Relaxed structures from a DFT study of interstitial H in amorphous In-Ga-Zn oxide (In:Ga:Zn = 10:1:1)

They can include metastable forms and reference structures, such as a clean host or a free molecule. Learned potentials proposed many of the starting structures, and made any amorphous part.

A periodic cell (Ga6HIn60O105Zn6, charge -1), relaxed in HSE06:
178
Lattice="13.2396 0 0 0 13.2396 0 0 0 13.2396" pbc="T T T"
O 4.274 5.115 0.008
O 7.161 11.631 0.036
In 5.714 13.102 0.003
O 9.832 10.216 0.062
In 8.353 3.097 0.33
O 5.085 7.806 0.532
In 6.395 9.754 0.485
Zn 9.077 12.093 0.494
O 1.704 3.318 0.606
In 0.927 8.108 0.649
In 2.247 11.525 0.608
O 11.373 12.494 0.7
O 12.868 5.076 0.772
O 9.547 1.53 0.863
In 6.034 5.964 0.925
O 1.579 0.301 1.079
O 6.534 3.835 1.166
O 2.585 6.813 1.166
In 10.903 5.3 1.347
O 7.998 6.389 1.274
In 9.444 8.337 1.319
O 4.101 12.371 1.257
O 12.304 1.803 1.404
O 2.325 9.581 1.442
O 0.267 11.09 1.479
H 6.319 0.577 1.666
In 3.062 4.813 1.74
O 4.105 2.881 1.895
O 7.821 9.36 1.99
O 9.271 3.999 2.138
In 0.19 3.464 2.167
In 12.783 13.062 2.176
In 3.835 8.375 2.26
O 5.201 10.083 2.276
In 2.78 1.346 2.395
O 10.674 9.568 2.53
O 8.815 12.38 2.46
O 0.112 7.921 2.575
In 10.42 2.262 2.654
O 10.309 6.773 2.727
O 4.922 5.366 2.787
Ga 5.768 3.617 2.899
Ga 4.523 11.718 3.022
In 7.337 0.369 3.164
O 11.702 4.016 3.182
O 1.613 4.864 3.238
In 1.007 9.946 3.217
In 8.655 5.579 3.383
Zn 6.624 8.966 3.467
In 9.267 10.699 3.476
O 1.29 2.229 3.584
O 3.527 0.161 3.814
O 6.013 2.014 3.753
In 11.569 8.182 3.768
O 11.396 0.854 3.874
O 3.03 10.842 3.901
O 8.808 1.674 4.011
O 2.309 8.297 4.029
O 0.548 12.708 3.985
In 1.042 6.692 4.143
O 4.95 8.075 4.062
O 6.937 4.459 4.208
O 7.615 7.174 4.204
O 5.901 12.374 4.174
O 12.83 9.755 4.678
O 7.789 9.921 4.719
In 5.73 6.235 4.786
O 12.352 6.589 4.98
In 13.036 1.21 5.099
In 1.818 3.715 5.112
In 4.914 1.026 5.165
O 9.508 4.665 5.212
O 10.264 11.56 5.154
In 2.208 12.328 5.218
In 11.582 4.649 5.267
In 9.909 0.351 5.417
In 8.046 3.089 5.386
In 3.573 9.281 5.382
O 10.395 8.557 5.545
O 13.059 3.236 5.693
O 4.392 5.071 5.862
O 1.61 5.637 5.898
In 8.341 8.119 5.946
O 7.902 13.094 5.949
O 3.221 2.501 6.064
In 7.006 11.286 6.104
In 11.446 10.303 6.221
O 5.155 10.327 6.333
O 6.238 2.251 6.53
O 3.791 13.167 6.484
O 1.027 0.302 6.609
O 6.454 7.136 6.628
O 2.453 10.725 6.646
O 11.634 0.561 6.774
O 9.195 2.023 6.808
Zn 11.592 7.402 6.807
O 3.701 8.06 7.105
In 4.74 3.527 7.226
In 3.084 6.145 7.219
O 12.615 9.013 7.444
O 7.63 9.64 7.35
O 11.519 5.544 7.457
O 9.427 7.412 7.727
In 7.426 0.861 7.785
In 5.621 8.794 7.766
Zn 1.235 9.845 7.811
In 4.235 11.652 7.821
In 2.539 1.114 7.858
Ga 12.939 13.125 8.012
O 6.343 12.248 8.139
In 10.656 1.898 8.336
Zn 6.305 6.176 8.308
O 10.506 10.678 8.376
In 9.524 5.519 8.539
O 7.542 4.783 8.602
O 4.514 5.215 8.595
O 0.139 11.378 8.64
O 12.74 2.786 8.72
O 3.558 2.65 8.825
In 12.857 4.812 8.854
O 1.664 5.584 8.881
In 8.925 9.139 8.87
O 8.98 0.532 9.184
O 10.254 3.705 9.244
O 4.74 10.16 9.223
O 3.613 13.092 9.233
O 0.989 0.608 9.267
O 6.79 7.877 9.32
O 11.692 0.373 9.452
O 6.58 1.953 9.481
O 1.97 9.154 9.476
In 12.073 9.648 9.465
O 12.771 7.694 9.907
In 10.177 12.171 9.972
In 3.11 4.332 10.103
O 8.332 10.741 10.223
In 6.318 11.22 10.178
In 4.702 1.288 10.27
Ga 13.067 1.821 10.296
In 1.51 7.302 10.276
In 6.866 3.953 10.367
O 10.287 8.771 10.456
O 9.772 5.907 10.63
In 0.701 12.109 10.604
O 12.321 5.168 10.912
O 4.144 7.338 10.941
In 3.407 9.612 10.945
In 7.936 1.025 11.034
O 1.369 2.95 11.01
O 4.873 3.476 11.005
Ga 10.428 3.988 11.099
O 12.073 11.112 11.077
O 6.048 13.026 11.103
O 8.528 3.076 11.337
In 6.102 7.752 11.254
In 11.443 7.215 11.406
O 11.664 2.556 11.499
O 2.126 5.607 11.564
Zn 9.012 9.666 11.714
O 0.167 0.556 11.802
O 6.758 5.663 11.781
O 5.396 9.884 11.754
O 2.243 11.294 11.77
O 9.561 13.103 11.824
O 2.146 8.221 12.149
In 0.491 4.417 12.274
O 3.889 1.29 12.358
In 8.652 6.227 12.412
O 7.752 8.321 12.391
In 1.824 1.549 12.606
Ga 3.398 6.763 12.591
O 6.703 1.752 12.734
In 11.202 1.027 12.848
O 12.565 8.658 12.764
O 9.928 4.455 12.882
In 4.99 3.039 13.071
O 10.411 7.059 13.216
In 11.881 10.577 13.227

A periodic cell (Ga6In60O105Zn6), relaxed in r2SCAN:
177
Lattice="13.2396 0 0 0 13.2396 0 0 0 13.2396" pbc="T T T"
O 9.79 10.275 0.057
O 7.135 11.737 0.156
In 8.365 3.069 0.342
O 5.072 7.812 0.443
In 6.441 9.791 0.466
Zn 9.082 12.219 0.497
O 1.738 3.311 0.592
In 0.923 8.105 0.637
In 2.223 11.535 0.603
O 11.337 12.517 0.705
O 12.916 5.126 0.764
O 9.577 1.504 0.861
In 6.051 5.98 0.883
O 1.556 0.297 1.063
O 6.567 3.876 1.131
O 8.023 6.414 1.236
O 2.602 6.831 1.164
In 10.931 5.323 1.31
In 9.447 8.348 1.282
O 4.099 12.452 1.29
O 12.332 1.838 1.377
O 2.322 9.603 1.435
O 0.24 11.093 1.453
In 3.09 4.829 1.72
O 4.127 2.894 1.884
O 7.843 9.391 2.001
O 9.307 4.023 2.097
In 0.223 3.488 2.162
In 3.833 8.38 2.239
O 5.198 10.085 2.227
In 12.769 13.067 2.173
In 2.801 1.336 2.354
O 10.718 9.604 2.468
O 8.797 12.444 2.482
In 10.469 2.285 2.631
O 0.111 7.93 2.562
O 10.319 6.797 2.705
O 4.96 5.365 2.769
Ga 5.819 3.585 2.85
Ga 4.528 11.701 3.016
O 11.728 4.042 3.186
O 1.641 4.878 3.232
In 1.002 9.979 3.212
In 8.668 5.591 3.345
Zn 6.623 8.972 3.45
In 9.282 10.701 3.436
In 7.474 0.331 3.515
O 6.021 1.855 3.506
O 1.319 2.227 3.575
In 11.571 8.205 3.75
O 3.52 0.159 3.802
O 11.453 0.841 3.832
O 3.05 10.831 3.884
O 4.962 8.081 4.04
O 2.314 8.302 4.01
O 0.569 12.664 3.959
O 8.924 1.795 4.073
In 1.039 6.706 4.146
O 6.946 4.402 4.186
O 7.606 7.17 4.161
O 5.885 12.328 4.168
In 5.731 6.218 4.745
O 12.838 9.764 4.686
O 7.798 9.923 4.693
O 12.35 6.619 4.992
In 4.886 1.086 5.108
In 13.098 1.23 5.06
In 1.877 3.738 5.097
O 10.261 11.581 5.135
O 9.532 4.77 5.241
In 2.225 12.319 5.202
In 11.624 4.663 5.275
In 9.998 0.383 5.425
In 3.582 9.264 5.368
In 8.132 3.19 5.461
O 10.392 8.591 5.515
O 13.112 3.249 5.699
O 4.39 5.06 5.843
O 7.898 13.139 5.768
O 1.6 5.648 5.919
In 8.353 8.115 5.914
O 3.292 2.496 6.017
In 7.016 11.29 6.078
In 11.454 10.329 6.227
O 5.167 10.313 6.306
O 6.271 2.264 6.418
O 3.822 13.173 6.46
O 1.045 0.303 6.582
O 6.468 7.127 6.598
O 2.464 10.719 6.633
O 11.663 0.613 6.767
Zn 11.565 7.412 6.798
O 9.2 2.025 6.854
O 3.698 8.076 7.129
In 4.808 3.534 7.233
In 3.118 6.144 7.217
O 7.65 9.65 7.334
O 12.639 8.996 7.427
O 11.526 5.523 7.451
In 7.441 0.886 7.737
O 9.477 7.409 7.693
In 5.644 8.786 7.745
In 2.561 1.12 7.817
Zn 1.233 9.84 7.772
In 4.221 11.633 7.779
O 6.381 12.262 8.046
Ga 12.951 13.143 7.989
Zn 6.35 6.197 8.297
O 10.534 10.682 8.333
In 10.66 1.92 8.385
O 7.559 4.759 8.502
In 9.55 5.502 8.516
O 4.587 5.216 8.612
O 0.15 11.398 8.597
O 12.713 2.851 8.732
O 3.561 2.67 8.792
In 12.955 4.884 8.805
O 1.735 5.611 8.88
In 8.954 9.127 8.85
O 8.964 0.513 9.18
O 1.004 0.644 9.234
O 4.764 10.159 9.195
O 3.605 13.063 9.212
O 10.132 3.666 9.35
O 6.856 7.89 9.305
O 11.711 0.39 9.45
O 6.543 1.984 9.38
In 12.119 9.651 9.443
O 1.93 9.26 9.498
O 12.81 7.652 9.852
In 10.204 12.166 9.968
In 3.141 4.345 10.121
In 6.363 11.232 10.08
In 4.685 1.3 10.206
O 8.37 10.761 10.199
Ga 13.109 1.847 10.272
In 6.842 3.982 10.3
In 1.574 7.356 10.272
O 10.325 8.812 10.448
O 9.826 5.971 10.591
In 0.734 12.109 10.568
O 12.35 5.169 10.895
O 4.139 7.393 10.879
In 3.435 9.671 10.939
In 7.917 1.005 11.042
O 1.427 2.963 10.981
O 4.884 3.435 11.014
O 6.079 13.045 11.019
Ga 10.644 4.106 11.089
O 12.085 11.127 11.059
In 6.114 7.792 11.237
O 8.291 3.024 11.443
In 11.483 7.261 11.392
O 11.763 2.598 11.51
O 2.148 5.646 11.567
O 6.757 5.709 11.713
Zn 9.038 9.693 11.694
O 5.442 9.964 11.737
O 0.171 0.551 11.776
O 2.304 11.361 11.762
O 9.576 13.123 11.823
O 2.18 8.272 12.16
O 3.891 1.229 12.316
In 0.54 4.419 12.274
In 8.671 6.214 12.364
O 7.775 8.36 12.39
In 1.83 1.534 12.582
Ga 3.442 6.813 12.585
O 12.576 8.682 12.72
In 11.244 1.046 12.819
O 9.963 4.432 12.814
O 6.636 1.575 13.029
In 5.016 3.003 13.078
In 5.563 13.024 13.112
O 4.291 5.12 13.21
O 10.431 7.056 13.192
In 11.857 10.592 13.233

A periodic cell (Ga6HIn60O105Zn6, charge +1), relaxed in r2SCAN:
178
Lattice="13.2396 0 0 0 13.2396 0 0 0 13.2396" pbc="T T T"
O 4.233 5.1 0.02
O 9.853 10.189 0.03
O 7.163 11.602 0.033
O 5.023 7.777 0.382
Zn 9.11 12.042 0.412
In 8.375 3.203 0.461
In 6.429 9.688 0.453
O 1.725 3.301 0.644
In 2.121 11.513 0.554
O 11.335 12.522 0.643
O 6.418 1.283 0.744
In 0.898 8.173 0.716
O 12.873 5.079 0.79
In 6.006 5.971 0.87
O 9.443 1.53 0.989
O 1.555 0.326 1.114
O 6.52 3.89 1.181
O 7.992 6.377 1.235
O 2.557 6.862 1.238
O 3.995 12.295 1.171
In 10.912 5.338 1.331
In 9.482 8.356 1.312
O 0.168 11.061 1.342
O 12.278 1.835 1.406
O 2.255 9.653 1.557
In 3.048 4.849 1.776
O 4.075 2.919 2.024
O 7.824 9.325 1.995
In 12.778 13.034 2.145
In 0.214 3.481 2.198
O 9.345 4.062 2.159
O 5.178 9.987 2.165
In 3.754 8.384 2.298
O 8.89 12.441 2.334
In 7.549 0.722 2.466
In 2.775 1.324 2.486
O 0.048 7.988 2.632
O 10.626 9.65 2.561
In 10.537 2.287 2.693
O 10.3 6.815 2.73
O 4.908 5.426 2.786
Ga 4.497 11.637 2.84
Ga 5.735 3.637 2.912
O 11.731 4.021 3.245
O 1.577 4.899 3.295
In 8.61 5.656 3.341
In 0.939 10.14 3.321
In 9.165 10.758 3.44
Zn 6.589 8.957 3.471
O 6.128 12.401 3.452
O 6.258 2.001 3.61
O 1.243 2.18 3.659
O 3.776 0.175 3.794
O 11.509 0.705 3.845
In 11.508 8.254 3.814
H 6.687 11.628 3.786
O 0.792 12.383 3.761
O 8.925 1.717 3.972
O 3.226 10.853 3.951
O 4.904 8.088 4.08
O 2.217 8.429 4.129
O 6.908 4.517 4.176
In 0.985 6.781 4.199
O 7.578 7.263 4.202
O 7.423 10.388 4.478
O 12.654 9.892 4.715
In 5.656 6.234 4.772
O 12.266 6.647 5.047
In 5.458 0.739 5.061
In 13.053 1.261 5.122
In 1.738 3.819 5.184
O 9.433 4.77 5.244
In 2.398 12.406 5.179
In 8.03 3.123 5.323
In 11.526 4.687 5.31
In 9.864 0.391 5.365
In 3.633 9.321 5.42
O 9.843 11.572 5.388
O 10.28 8.605 5.56
O 7.418 0.006 5.815
O 12.991 3.27 5.764
O 4.276 5.072 5.818
O 1.494 5.749 5.99
In 8.38 7.835 6.034
O 2.976 2.621 6.27
In 11.319 10.344 6.291
O 4.019 0.034 6.436
O 6.257 2.381 6.448
O 5.28 10.364 6.37
In 7.28 11.252 6.359
O 1.063 0.259 6.492
O 6.432 7.055 6.643
O 11.635 0.577 6.738
O 2.534 10.8 6.657
O 9.185 1.977 6.765
Zn 11.571 7.389 6.862
In 4.681 3.517 7.19
In 3.082 6.17 7.242
O 3.711 8.095 7.159
O 7.765 9.482 7.276
O 12.632 8.989 7.418
O 11.474 5.458 7.509
Zn 1.254 9.888 7.732
In 7.387 0.953 7.756
In 2.572 1.157 7.792
O 9.51 7.306 7.775
In 5.642 8.785 7.774
In 4.304 11.685 7.793
Ga 12.949 13.138 7.942
O 6.481 12.213 8.226
In 10.645 1.908 8.36
Zn 6.289 6.157 8.35
O 10.53 10.629 8.352
O 7.533 4.772 8.636
O 4.552 5.197 8.621
In 9.536 5.388 8.597
O 0.149 11.408 8.554
O 12.594 2.91 8.824
In 12.993 4.933 8.819
O 3.614 2.642 8.892
O 1.755 5.602 8.922
In 8.971 9.044 8.908
O 9.002 0.477 9.1
O 0.984 0.695 9.145
O 4.763 10.17 9.222
O 3.593 13.069 9.207
O 6.851 7.897 9.319
O 11.721 0.382 9.435
O 6.565 1.967 9.416
In 12.178 9.591 9.435
O 9.911 3.497 9.533
O 1.842 9.283 9.513
O 12.822 7.555 9.829
In 10.254 12.132 9.944
In 4.672 1.298 10.244
In 3.147 4.327 10.175
O 8.39 10.73 10.2
In 6.366 11.215 10.201
Ga 13.107 1.832 10.287
In 1.594 7.359 10.316
In 6.751 3.971 10.371
O 10.37 8.785 10.469
In 0.774 12.125 10.493
O 9.87 5.949 10.618
In 7.984 0.96 10.904
O 12.366 5.133 10.934
O 4.07 7.379 10.852
In 3.405 9.678 10.917
O 1.431 2.954 11.012
O 12.108 11.115 10.995
O 4.851 3.398 11.142
Ga 10.728 4.095 11.109
O 6.118 13.106 11.102
In 6.049 7.768 11.231
In 11.513 7.232 11.416
O 11.775 2.563 11.582
O 2.129 5.656 11.612
O 0.247 0.527 11.737
O 6.731 5.715 11.733
Zn 9.03 9.648 11.687
O 5.405 9.944 11.749
O 2.293 11.366 11.723
O 7.666 2.778 11.807
O 9.576 13.12 11.799
O 2.183 8.304 12.22
In 0.563 4.403 12.319
In 8.652 6.244 12.347
O 3.935 1.19 12.37
O 7.753 8.327 12.352
In 1.859 1.524 12.616
Ga 3.421 6.826 12.632
O 12.585 8.645 12.703
O 9.892 4.383 12.771
In 11.152 1.064 12.873
In 11.892 10.604 13.119
In 5.527 12.872 13.128
In 5.041 2.897 13.214
O 10.421 7.021 13.214

A periodic cell (Ga6HIn60O105Zn6, charge +1), relaxed in HSE06:
178
Lattice="13.2396 0 0 0 13.2396 0 0 0 13.2396" pbc="T T T"
O 4.231 5.098 0.033
O 9.864 10.186 0.026
O 7.132 11.57 0.008
O 5.02 7.763 0.409
In 6.408 9.665 0.446
Zn 9.072 12.012 0.392
In 8.384 3.223 0.46
In 2.122 11.517 0.543
O 1.717 3.315 0.645
O 11.359 12.536 0.645
In 0.908 8.199 0.715
O 6.404 1.265 0.751
O 12.841 5.041 0.776
In 6.003 5.96 0.871
O 9.437 1.555 1.007
O 1.583 0.342 1.114
O 4.002 12.259 1.146
O 6.518 3.871 1.169
O 7.983 6.346 1.234
O 2.555 6.867 1.243
In 10.901 5.346 1.319
In 9.483 8.362 1.323
O 0.176 11.067 1.305
O 12.276 1.825 1.422
O 2.254 9.664 1.562
In 3.058 4.855 1.783
O 4.071 2.916 2.021
O 7.809 9.299 1.97
In 12.805 13.038 2.138
In 0.207 3.48 2.191
O 9.362 4.067 2.156
O 5.179 9.977 2.161
In 3.752 8.392 2.298
O 8.857 12.434 2.305
In 7.545 0.727 2.466
In 2.766 1.341 2.503
O 0.049 7.994 2.628
O 10.587 9.633 2.596
In 10.543 2.29 2.706
O 10.301 6.806 2.727
O 4.92 5.405 2.788
Ga 4.499 11.628 2.825
Ga 5.745 3.632 2.907
O 11.742 3.999 3.259
O 1.577 4.902 3.282
In 8.617 5.647 3.345
In 0.926 10.132 3.312
In 9.161 10.787 3.441
O 6.12 12.406 3.439
Zn 6.599 8.953 3.47
O 6.262 1.998 3.615
O 1.236 2.191 3.668
O 0.823 12.324 3.713
O 3.769 0.184 3.786
In 11.507 8.244 3.816
H 6.679 11.642 3.772
O 11.541 0.73 3.873
O 8.936 1.695 3.977
O 3.264 10.858 3.968
O 4.906 8.072 4.07
O 2.215 8.445 4.12
O 6.924 4.507 4.172
In 0.996 6.792 4.178
O 7.595 7.249 4.221
O 7.43 10.404 4.469
O 12.642 9.874 4.705
In 5.67 6.232 4.772
O 12.286 6.643 5.035
In 5.453 0.733 5.055
In 13.047 1.322 5.159
In 1.737 3.84 5.176
O 9.447 4.729 5.225
In 2.395 12.398 5.166
In 8.033 3.101 5.316
In 11.526 4.702 5.298
In 9.902 0.399 5.376
In 3.634 9.32 5.412
O 9.887 11.591 5.359
O 10.29 8.574 5.58
O 13.002 3.317 5.781
O 4.31 5.076 5.83
O 7.38 13.234 5.827
O 1.541 5.772 5.951
In 8.377 7.836 6.049
O 2.949 2.652 6.289
In 11.31 10.323 6.275
O 4.007 0.037 6.421
O 5.271 10.358 6.378
In 7.238 11.248 6.352
O 1.061 0.264 6.468
O 6.255 2.384 6.453
O 6.435 7.061 6.642
O 2.537 10.802 6.652
O 11.646 0.609 6.756
O 9.178 1.948 6.768
Zn 11.592 7.391 6.862
O 3.727 8.084 7.13
In 4.673 3.513 7.183
In 3.092 6.17 7.236
O 7.767 9.494 7.263
O 12.62 9.009 7.431
O 11.483 5.483 7.532
In 7.378 0.942 7.759
In 2.571 1.16 7.783
O 9.476 7.312 7.796
In 5.631 8.787 7.772
Zn 1.268 9.895 7.755
In 4.3 11.694 7.786
Ga 12.953 13.143 7.949
O 6.475 12.212 8.228
Zn 6.292 6.148 8.34
O 10.523 10.648 8.348
In 10.633 1.905 8.381
O 4.532 5.195 8.61
In 9.543 5.419 8.637
O 0.161 11.414 8.575
O 7.545 4.793 8.698
O 12.588 2.89 8.833
In 12.988 4.894 8.82
O 3.618 2.642 8.89
O 1.732 5.6 8.909
In 8.967 9.073 8.894
O 8.993 0.487 9.114
O 0.985 0.7 9.13
O 4.763 10.187 9.213
O 3.606 13.093 9.182
O 6.821 7.906 9.305
O 11.714 0.372 9.432
O 6.566 1.956 9.425
In 12.15 9.611 9.433
O 9.947 3.526 9.523
O 1.905 9.227 9.49
O 12.821 7.618 9.886
In 10.245 12.144 9.946
In 4.673 1.301 10.239
In 3.151 4.324 10.16
O 8.375 10.73 10.199
In 6.355 11.21 10.2
Ga 13.109 1.827 10.299
In 1.581 7.347 10.319
In 6.756 3.958 10.396
O 10.353 8.795 10.455
In 0.768 12.13 10.501
O 9.888 5.963 10.645
In 7.966 0.947 10.908
O 12.38 5.13 10.93
O 4.085 7.379 10.883
In 3.411 9.655 10.912
O 1.421 2.964 11.023
O 12.1 11.12 10.993
O 4.855 3.4 11.146
Ga 10.745 4.095 11.118
O 6.107 13.097 11.104
In 6.058 7.756 11.217
In 11.5 7.263 11.43
O 11.746 2.528 11.582
O 2.146 5.649 11.593
O 0.291 0.531 11.724
O 6.742 5.711 11.737
Zn 9.018 9.639 11.688
O 5.399 9.921 11.734
O 2.273 11.332 11.715
O 7.691 2.764 11.808
O 9.557 13.116 11.802
O 2.174 8.285 12.217
In 0.582 4.425 12.318
O 7.742 8.315 12.341
O 3.931 1.204 12.361
In 8.649 6.25 12.354
In 1.866 1.544 12.622
Ga 3.425 6.828 12.639
O 12.569 8.651 12.742
O 9.889 4.392 12.768
In 11.114 1.071 12.901
In 11.892 10.62 13.107
In 5.528 12.866 13.128
In 5.033 2.888 13.218
O 10.405 7.032 13.22

A periodic cell (Ga6HIn60O105Zn6, charge +1), relaxed in r2SCAN:
178
Lattice="13.2396 0 0 0 13.2396 0 0 0 13.2396" pbc="T T T"
O 9.848 10.152 0.04
O 7.22 11.49 0.134
In 6.193 9.63 0.278
O 4.979 7.828 0.433
Zn 9.165 12.103 0.403
In 8.382 3.135 0.466
O 1.72 3.337 0.599
In 2.149 11.554 0.589
O 11.316 12.518 0.642
In 0.887 8.186 0.712
O 6.411 1.138 0.771
O 12.867 5.104 0.764
O 9.52 1.502 0.926
In 5.992 5.979 0.878
O 1.543 0.353 1.093
O 6.527 3.879 1.154
O 7.964 6.499 1.192
O 2.535 6.88 1.244
In 10.911 5.323 1.326
In 9.523 8.365 1.327
O 3.999 12.353 1.271
O 12.296 1.836 1.392
O 0.169 11.091 1.382
O 2.252 9.669 1.542
In 3.052 4.843 1.706
H 7.886 10.366 1.695
O 4.091 2.914 1.948
O 7.765 9.403 1.855
O 9.315 4.077 2.129
In 12.778 13.061 2.142
In 0.216 3.488 2.17
O 5.205 10.011 2.186
In 3.731 8.408 2.322
In 2.802 1.317 2.448
O 8.824 12.319 2.351
In 7.393 0.539 2.589
O 0.043 7.984 2.62
O 10.597 9.652 2.595
In 10.511 2.275 2.668
O 10.305 6.83 2.714
O 4.899 5.426 2.759
Ga 5.731 3.64 2.886
Ga 4.577 11.677 2.93
O 11.712 4.035 3.187
O 1.591 4.898 3.252
In 0.964 10.178 3.314
In 8.627 5.659 3.357
Zn 6.547 9.089 3.481
O 6.231 2.033 3.637
O 1.251 2.194 3.617
In 9.374 10.868 3.661
O 6.103 12.401 3.691
O 11.48 0.724 3.831
In 11.541 8.258 3.819
O 0.741 12.464 3.814
O 3.697 0.246 3.867
O 8.888 1.683 3.93
O 3.197 10.878 3.947
O 6.907 4.535 4.144
O 7.57 7.293 4.083
O 4.897 8.128 4.082
O 2.209 8.431 4.111
In 0.994 6.765 4.164
In 5.686 6.271 4.716
O 12.696 9.907 4.702
O 7.779 9.982 4.676
O 12.276 6.639 5.036
In 5.428 0.725 5.067
In 13.068 1.233 5.075
In 1.725 3.8 5.143
O 9.442 4.721 5.186
In 2.384 12.43 5.199
In 7.992 3.102 5.269
In 11.522 4.68 5.279
In 9.862 0.477 5.418
In 3.592 9.327 5.423
O 10.037 11.667 5.46
O 10.353 8.669 5.564
O 12.981 3.262 5.71
O 7.573 0.011 5.839
O 4.37 5.106 5.847
O 1.537 5.738 5.945
In 8.342 8.116 5.895
In 7.17 11.284 6.223
O 2.957 2.658 6.291
O 5.244 10.382 6.325
In 11.433 10.371 6.337
O 6.242 2.343 6.436
O 4 0.045 6.481
O 1.057 0.284 6.513
O 6.462 7.159 6.538
O 11.641 0.665 6.747
O 2.523 10.81 6.674
O 9.176 2.061 6.771
Zn 11.507 7.412 6.844
In 4.685 3.508 7.185
In 3.098 6.169 7.224
O 3.712 8.106 7.163
O 12.657 8.986 7.442
O 7.701 9.617 7.354
O 11.452 5.485 7.498
O 9.473 7.367 7.69
In 7.394 0.959 7.752
In 2.573 1.164 7.806
In 5.653 8.805 7.752
Zn 1.244 9.915 7.759
In 4.278 11.678 7.812
Ga 12.939 13.194 7.943
Zn 6.321 6.111 8.128
O 6.41 12.27 8.186
In 10.641 1.967 8.357
O 10.54 10.642 8.366
O 0.116 11.448 8.546
O 7.528 4.756 8.588
O 4.572 5.21 8.635
In 9.507 5.454 8.562
O 12.587 2.965 8.811
In 12.984 4.989 8.803
O 3.633 2.636 8.895
O 1.755 5.639 8.903
In 8.966 9.07 8.888
O 9.006 0.509 9.096
O 0.975 0.736 9.163
O 6.894 7.812 9.199
O 4.814 10.139 9.248
O 3.57 13.045 9.247
O 11.712 0.425 9.439
O 6.558 1.978 9.396
O 9.88 3.545 9.527
O 1.858 9.323 9.524
In 12.157 9.617 9.455
O 12.816 7.603 9.844
In 10.245 12.154 9.927
In 3.145 4.317 10.173
O 8.353 10.763 10.2
In 6.346 11.3 10.154
In 4.679 1.28 10.251
Ga 13.096 1.895 10.276
In 6.735 3.935 10.319
In 1.593 7.398 10.302
O 10.326 8.818 10.487
In 0.702 12.184 10.504
O 9.845 5.995 10.599
In 8.015 0.984 10.911
O 12.353 5.184 10.919
O 4.097 7.553 10.914
O 1.432 2.989 10.991
In 6.096 7.509 11.033
In 3.366 9.786 10.951
O 12.072 11.143 11.003
Ga 10.716 4.138 11.088
O 6.184 13.159 11.118
O 4.84 3.385 11.159
In 11.49 7.268 11.41
O 11.774 2.625 11.564
O 2.151 5.697 11.577
O 6.768 5.629 11.706
Zn 8.953 9.692 11.705
O 0.188 0.597 11.753
O 7.558 2.753 11.847
O 2.151 11.398 11.761
O 9.602 13.126 11.788
O 5.093 10.582 11.923
O 2.15 8.328 12.215
O 7.56 8.39 12.226
O 3.921 1.138 12.348
In 0.564 4.449 12.29
In 8.654 6.228 12.357
In 1.863 1.548 12.594
Ga 3.408 6.888 12.649
O 9.85 4.386 12.747
O 12.558 8.663 12.721
In 11.225 1.072 12.835
In 11.893 10.617 13.126
In 5.517 12.695 13.087
In 5.139 2.761 13.193
O 4.248 5.197 13.213
O 10.405 7.024 13.204
